Relaxed structures from a DFT study of Al on Si's site at the extrinsic stacking fault on (111) in Si (Fd-3m)

They can include metastable forms, forms that only their symmetry keeps from distorting, and reference structures, such as a clean host or a free molecule. Many lattices were held, and may come from another functional. Learned potentials proposed many of the starting structures, and made any amorphous part.

A periodic cell with the fault and a point defect at one site (1 Al and 239 Si atoms), relaxed in r2SCAN:
240
Lattice="11.54 -6.6626 0 0 13.3252 0 0 0 31.4439" pbc="T T T"
Si 9.603 -3.329 2.34
Si 3.847 -0.056 2.314
Si 0.008 0.004 2.342
Si 7.686 0.004 2.342
Si 11.531 0.011 2.34
Si 9.631 3.334 2.34
Si 1.875 3.36 2.315
Si 5.819 3.36 2.314
Si 3.847 6.655 2.342
Si 7.703 6.673 2.34
Si 1.918 9.98 2.34
Si 5.775 9.98 2.34
Si 7.694 -4.442 3.125
Si 11.526 -4.429 3.116
Si 5.766 -1.129 3.116
Si 9.612 -1.108 3.122
Al 3.847 2.221 3.129
Si 7.707 2.234 3.116
Si 1.906 5.559 3.116
Si 5.788 5.558 3.117
Si 9.622 5.555 3.122
Si 0 8.883 3.125
Si 3.847 8.878 3.122
Si 1.927 12.196 3.116
Si 7.693 -4.441 5.481
Si 1.926 -1.103 5.475
Si 5.768 -1.103 5.475
Si 9.616 -1.109 5.479
Si 0.007 2.219 5.475
Si 3.846 2.221 5.541
Si 7.686 2.22 5.475
Si 1.928 5.547 5.475
Si 5.764 5.547 5.476
Si 9.618 5.553 5.479
Si 0 8.884 5.481
Si 3.847 8.882 5.478
Si 9.621 -5.55 6.263
Si 3.847 -2.219 6.262
Si 7.689 -2.218 6.263
Si 1.925 1.112 6.29
Si 5.768 1.112 6.29
Si 9.613 1.113 6.263
Si 0.002 4.441 6.262
Si 3.846 4.439 6.29
Si 7.691 4.441 6.262
Si 1.924 7.769 6.263
Si 5.77 7.768 6.263
Si 0.004 11.107 6.264
Si 9.616 -5.553 8.619
Si 3.847 -2.22 8.618
Si 7.694 -2.22 8.619
Si 1.91 1.103 8.635
Si 5.783 1.103 8.635
Si 9.616 1.11 8.62
Si 0 4.442 8.618
Si 7.692 4.442 8.617
Si 11.539 4.442 8.62
Si 3.846 4.458 8.635
Si 1.924 7.774 8.62
Si 5.769 7.774 8.62
Si 5.77 -3.33 9.404
Si 9.617 -3.332 9.404
Si 3.846 0.001 9.406
Si 7.701 -0.005 9.419
Si 1.924 3.331 9.406
Si 5.769 3.331 9.406
Si 9.616 3.331 9.404
Si 0.001 6.663 9.404
Si 3.847 6.672 9.419
Si 7.693 6.662 9.404
Si 11.532 6.658 9.419
Si 1.923 9.995 9.404
Si 5.77 -3.331 11.757
Si 9.617 -3.331 11.757
Si 3.847 -0.001 11.758
Si 7.699 -0.003 11.767
Si 1.922 3.332 11.758
Si 5.771 3.332 11.757
Si 9.616 3.331 11.757
Si 0 6.663 11.757
Si 3.847 6.669 11.767
Si 7.693 6.663 11.757
Si 11.534 6.66 11.767
Si 1.923 9.994 11.757
Si 7.694 -4.442 12.548
Si 1.923 -1.111 12.549
Si 5.771 -1.111 12.549
Si -0.001 2.221 12.549
Si 3.847 2.221 12.545
Si 7.694 2.22 12.549
Si 1.923 5.553 12.549
Si 5.77 5.553 12.549
Si 0 8.884 12.547
Si 9.621 -1.113 12.553
Si 9.613 5.55 12.553
Si 3.847 8.888 12.554
Si 7.693 -4.442 14.92
Si 1.923 -1.111 14.92
Si 5.771 -1.111 14.92
Si 9.619 -1.111 14.923
Si 0 2.221 14.92
Si 3.847 2.221 14.917
Si 7.694 2.221 14.92
Si 1.923 5.553 14.92
Si 5.77 5.553 14.92
Si 9.615 5.551 14.923
Si 0 8.884 14.92
Si 3.847 8.886 14.924
Si 5.771 -3.331 15.711
Si 9.617 -3.332 15.711
Si 0 0 15.709
Si 3.847 0 15.708
Si 7.694 0 15.709
Si 1.924 3.331 15.708
Si 5.77 3.331 15.708
Si 9.617 3.33 15.711
Si 0.001 6.663 15.711
Si 3.847 6.663 15.709
Si 7.693 6.663 15.711
Si 1.923 9.995 15.711
Si 5.771 -3.331 18.06
Si 9.617 -3.332 18.06
Si 0 0 18.058
Si 3.847 0 18.057
Si 7.694 0 18.059
Si 1.923 3.331 18.057
Si 5.77 3.331 18.057
Si 9.617 3.331 18.06
Si 0.001 6.663 18.06
Si 3.847 6.663 18.059
Si 7.693 6.663 18.06
Si 1.923 9.994 18.06
Si 9.617 -5.552 18.848
Si 3.847 -2.22 18.848
Si 7.694 -2.221 18.849
Si 1.924 1.111 18.846
Si 5.77 1.111 18.846
Si 9.617 1.11 18.849
Si 0.001 4.442 18.848
Si 3.847 4.441 18.846
Si 7.693 4.441 18.848
Si 1.924 7.773 18.849
Si 5.77 7.773 18.849
Si 0 11.105 18.849
Si 9.617 -5.552 21.22
Si 3.847 -2.221 21.22
Si 7.694 -2.221 21.22
Si 1.924 1.111 21.217
Si 5.769 1.111 21.218
Si 9.617 1.11 21.22
Si 0 4.442 21.22
Si 3.847 4.441 21.217
Si 7.693 4.442 21.22
Si 1.924 7.773 21.22
Si 5.77 7.773 21.22
Si 0 11.104 21.22
Si 5.77 -3.331 22.01
Si 9.617 -3.332 22.01
Si 0.002 0.001 22.006
Si 3.847 0.001 22.009
Si 7.692 0.001 22.007
Si 1.924 3.331 22.009
Si 5.77 3.331 22.009
Si 9.617 3.331 22.01
Si 0 6.663 22.01
Si 3.847 6.661 22.007
Si 7.694 6.663 22.01
Si 1.923 9.994 22.01
Si 5.77 -3.331 24.362
Si 9.617 -3.331 24.362
Si 0.002 0.001 24.357
Si 3.847 0 24.362
Si 7.691 0.001 24.357
Si 1.924 3.331 24.361
Si 5.77 3.331 24.362
Si 9.617 3.331 24.362
Si 0 6.663 24.362
Si 3.847 6.66 24.357
Si 7.694 6.663 24.361
Si 1.924 9.994 24.362
Si 7.694 -4.442 25.147
Si 1.923 -1.11 25.146
Si 5.77 -1.11 25.146
Si 9.613 -1.108 25.141
Si 0.001 2.22 25.146
Si 3.847 2.221 25.149
Si 7.693 2.22 25.146
Si 1.924 5.552 25.146
Si 5.77 5.552 25.146
Si 9.62 5.554 25.141
Si 0 8.883 25.147
Si 3.847 8.879 25.141
Si 7.694 -4.442 27.502
Si 1.925 -1.11 27.5
Si 5.77 -1.11 27.5
Si 9.611 -1.107 27.492
Si 0.002 2.221 27.5
Si 3.847 2.221 27.504
Si 7.693 2.221 27.5
Si 1.924 5.551 27.5
Si 5.77 5.551 27.499
Si 9.624 5.556 27.492
Si 0.001 8.884 27.502
Si 3.847 8.876 27.492
Si 9.618 -5.551 28.286
Si 7.692 -2.22 28.287
Si 11.532 -2.216 28.272
Si 1.924 1.11 28.293
Si 5.771 1.11 28.292
Si 9.616 1.111 28.287
Si 3.847 4.442 28.292
Si 7.702 4.447 28.272
Si 1.924 7.771 28.287
Si 5.771 7.771 28.286
Si 0.002 11.105 28.287
Si 3.847 11.095 28.272
Si 9.619 -5.551 30.642
Si 7.692 -2.22 30.642
Si 11.532 -2.216 30.62
Si 1.928 1.113 30.648
Si 5.766 1.113 30.647
Si 9.616 1.111 30.642
Si 3.847 4.436 30.647
Si 7.702 4.447 30.62
Si 1.924 7.771 30.642
Si 5.77 7.771 30.642
Si 0.002 11.105 30.642
Si 3.847 11.095 30.62
Si 9.617 -3.329 31.427
Si 0.003 0.002 31.431
Si 3.847 -0.023 31.421
Si 7.692 0.001 31.43
Si 11.539 -0.001 31.427
Si 1.904 3.343 31.421
Si 5.79 3.342 31.42
Si 9.617 3.334 31.427
Si 3.847 6.659 31.43
Si 7.696 6.662 31.427
Si 1.925 9.993 31.427
Si 5.769 9.993 31.427

A periodic cell with the fault and a point defect at one site (1 Al and 239 Si atoms), relaxed in r2SCAN:
240
Lattice="11.54 -6.6626 0 0 13.3252 0 0 0 31.4439" pbc="T T T"
Si 5.769 -3.331 2.338
Si 9.622 -3.336 2.336
Si 3.84 -0.002 2.335
Si 7.694 0 2.341
Si 1.919 3.327 2.336
Si 5.771 3.332 2.338
Si 9.619 3.339 2.335
Si 0 6.661 2.338
Si 3.847 6.663 2.341
Si 7.701 6.661 2.334
Si 1.921 10.001 2.335
Si 0 0 2.403
Si 7.695 -4.443 3.122
Si 5.766 -1.108 3.124
Si 9.617 -1.115 3.124
Si 3.845 2.22 3.121
Si 7.697 2.224 3.124
Si 1.923 5.548 3.124
Si 5.775 5.555 3.124
Si 0 8.885 3.121
Si 3.843 8.886 3.124
Si 1.921 -1.109 3.15
Si 0 2.218 3.15
Si 9.619 5.554 3.151
Si 7.694 -4.442 5.478
Si 1.937 -1.118 5.496
Si 5.77 -1.112 5.48
Si 9.618 -1.11 5.48
Si 0 2.237 5.495
Si 3.847 2.22 5.477
Si 7.692 2.221 5.48
Si 9.603 5.544 5.496
Si 1.923 5.553 5.48
Si 5.77 5.551 5.48
Si 0 8.885 5.477
Si 3.848 8.884 5.48
Si 9.617 -5.552 6.266
Si 3.855 -2.225 6.28
Si 7.694 -2.221 6.265
Si 1.923 1.11 6.266
Si 5.77 1.11 6.265
Si 9.617 1.112 6.265
Si 3.846 4.441 6.265
Si 7.685 4.437 6.28
Si 0 4.451 6.28
Si 1.923 7.774 6.265
Si 5.771 7.772 6.265
Si 0 11.105 6.267
Si 9.615 -5.551 8.62
Si 3.852 -2.224 8.63
Si 7.694 -2.221 8.62
Si 1.925 1.111 8.62
Si 5.77 1.11 8.62
Si 9.617 1.111 8.62
Si 0 4.448 8.63
Si 3.847 4.442 8.62
Si 7.688 4.439 8.63
Si 1.924 7.774 8.62
Si 5.77 7.773 8.62
Si 0 11.103 8.621
Si 5.774 -3.334 9.411
Si 9.617 -3.331 9.407
Si 0 0 9.403
Si 3.847 0 9.407
Si 7.694 0 9.405
Si 1.924 3.332 9.407
Si 5.766 3.329 9.411
Si 9.616 3.331 9.407
Si 0 6.667 9.411
Si 3.847 6.663 9.405
Si 7.693 6.663 9.407
Si 1.924 9.994 9.407
Si 5.772 -3.332 11.761
Si 9.616 -3.331 11.758
Si 0 0 11.755
Si 3.847 0 11.759
Si 7.693 0 11.757
Si 1.924 3.332 11.758
Si 5.768 3.33 11.761
Si 9.617 3.331 11.758
Si 0 6.665 11.761
Si 3.847 6.663 11.757
Si 7.693 6.663 11.758
Si 1.924 9.994 11.759
Si 1.923 -1.11 12.547
Si 5.771 -1.11 12.548
Si 9.617 -1.11 12.548
Si 0 2.221 12.546
Si 7.693 2.221 12.548
Si 1.924 5.553 12.548
Si 5.77 5.552 12.548
Si 9.617 5.552 12.546
Si 3.847 8.883 12.549
Si 7.695 -4.442 12.55
Si 3.846 2.22 12.55
Si 0 8.885 12.55
Si 7.694 -4.442 14.92
Si 1.923 -1.11 14.918
Si 5.77 -1.111 14.92
Si 9.617 -1.11 14.919
Si 0 2.221 14.918
Si 3.846 2.221 14.921
Si 7.693 2.221 14.92
Si 1.924 5.553 14.919
Si 5.77 5.552 14.92
Si 9.617 5.552 14.918
Si 0 8.884 14.92
Si 3.847 8.883 14.92
Si 5.77 -3.331 15.709
Si 9.617 -3.331 15.708
Si 0 0 15.707
Si 3.847 0 15.708
Si 7.694 0 15.709
Si 1.923 3.331 15.708
Si 5.77 3.331 15.709
Si 9.617 3.332 15.708
Si 0 6.663 15.709
Si 3.847 6.663 15.709
Si 7.694 6.663 15.708
Si 1.924 9.994 15.708
Si 5.771 -3.331 18.058
Si 9.617 -3.331 18.057
Si 0 0 18.057
Si 3.847 0 18.057
Si 7.694 0 18.058
Si 1.924 3.331 18.057
Si 5.77 3.331 18.058
Si 9.617 3.332 18.057
Si 0 6.663 18.058
Si 3.847 6.663 18.058
Si 7.694 6.663 18.057
Si 1.923 9.994 18.057
Si 9.617 -5.552 18.847
Si 3.846 -2.22 18.845
Si 7.694 -2.221 18.847
Si 1.923 1.11 18.847
Si 5.77 1.11 18.847
Si 9.617 1.111 18.847
Si 0 4.441 18.844
Si 3.846 4.442 18.847
Si 7.694 4.442 18.845
Si 1.924 7.773 18.847
Si 5.77 7.773 18.848
Si 0 11.105 18.847
Si 9.617 -5.552 21.219
Si 3.845 -2.22 21.215
Si 7.694 -2.221 21.219
Si 1.923 1.11 21.219
Si 5.771 1.11 21.219
Si 9.617 1.11 21.219
Si 0 4.44 21.214
Si 3.847 4.442 21.219
Si 7.695 4.443 21.215
Si 1.924 7.773 21.219
Si 5.77 7.773 21.219
Si 0 11.105 21.219
Si 5.767 -3.329 22.003
Si 9.618 -3.331 22.008
Si 0 0 22.011
Si 3.847 0 22.008
Si 7.694 0 22.01
Si 1.923 3.331 22.008
Si 5.773 3.333 22.004
Si 9.617 3.332 22.008
Si 0 6.659 22.003
Si 3.847 6.663 22.01
Si 7.694 6.662 22.008
Si 1.924 9.994 22.008
Si 5.764 -3.328 24.353
Si 9.617 -3.332 24.36
Si 0 0 24.364
Si 3.846 0 24.36
Si 7.694 0 24.362
Si 1.923 3.331 24.36
Si 5.776 3.335 24.353
Si 9.617 3.332 24.36
Si 0 6.656 24.353
Si 3.847 6.663 24.363
Si 7.694 6.663 24.36
Si 1.923 9.994 24.36
Si 7.686 -4.437 25.133
Si 5.769 -1.11 25.147
Si 9.617 -1.112 25.146
Si 3.855 2.225 25.133
Si 7.695 2.222 25.147
Si 1.924 5.551 25.147
Si 5.772 5.553 25.147
Si 0 8.874 25.133
Si 3.846 8.884 25.147
Si 1.924 -1.111 25.151
Si 0 2.221 25.152
Si 9.617 5.552 25.152
Si 7.685 -4.437 27.48
Si 1.919 -1.108 27.506
Si 5.769 -1.11 27.502
Si 9.617 -1.112 27.502
Si 0.001 2.215 27.507
Si 3.855 2.225 27.48
Si 7.695 2.222 27.502
Si 1.924 5.55 27.502
Si 5.772 5.553 27.502
Si 9.622 5.555 27.507
Si 0 8.874 27.48
Si 3.845 8.884 27.502
Si 9.597 -5.541 28.281
Si 3.844 -2.219 28.29
Si 7.692 -2.222 28.287
Si 1.943 1.121 28.281
Si 5.77 1.112 28.287
Si 9.619 1.109 28.286
Si 0 4.438 28.29
Si 3.849 4.441 28.287
Si 7.697 4.443 28.29
Si 1.921 7.772 28.287
Si 5.77 7.775 28.286
Si 0.001 11.082 28.28
Si 9.568 -5.524 30.618
Si 3.839 -2.217 30.646
Si 7.684 -2.21 30.644
Si 1.972 1.138 30.619
Si 5.785 1.113 30.644
Si 9.612 1.096 30.643
Si 0 4.433 30.646
Si 7.701 4.446 30.646
Si 3.856 4.452 30.644
Si 1.928 7.759 30.644
Si 5.755 7.776 30.643
Si 0 11.049 30.619
Si 5.765 -3.329 31.426
Si 9.599 -3.325 31.42
Al 0 0 31.434
Si 3.861 0.013 31.42
Si 7.694 0 31.429
Si 1.942 3.337 31.421
Si 5.775 3.334 31.426
Si 9.621 3.312 31.421
Si 0 6.657 31.426
Si 3.847 6.662 31.429
Si 7.679 6.676 31.419
Si 1.919 9.975 31.42
